Relaxed crystal structures

SiCl2 (Pnma), relaxed in r2SCAN+rVV10:
{"group": "Pnma", "cell": {"a": 6.491, "b": 3.954, "c": 12.7}, "sites": [["Si", "4c", 0.0947, 0.25, 0.0126], ["Cl", "4c", 0.2021, 0.25, 0.1644], ["Cl", "4c", 0.3326, 0.25, 0.9065]]}

LiScSi (F-43m), relaxed in r2SCAN+rVV10:
{"group": "F-43m", "cell": {"a": 6.257}, "sites": [["Si", "4a", 0, 0, 0], ["Sc", "4c", 0.25, 0.25, 0.25], ["Li", "4d", 0.75, 0.75, 0.75]]}

Ca2Si (Pnma), no spin, relaxed in r2SCAN+rVV10:
{"group": "Pnma", "cell": {"a": 7.574, "b": 4.806, "c": 8.984}, "sites": [["Ca", "4c", 0.5193, 0.25, 0.6789], ["Ca", "4c", 0.6549, 0.25, 0.075], ["Si", "4c", 0.2532, 0.25, 0.1042]]}
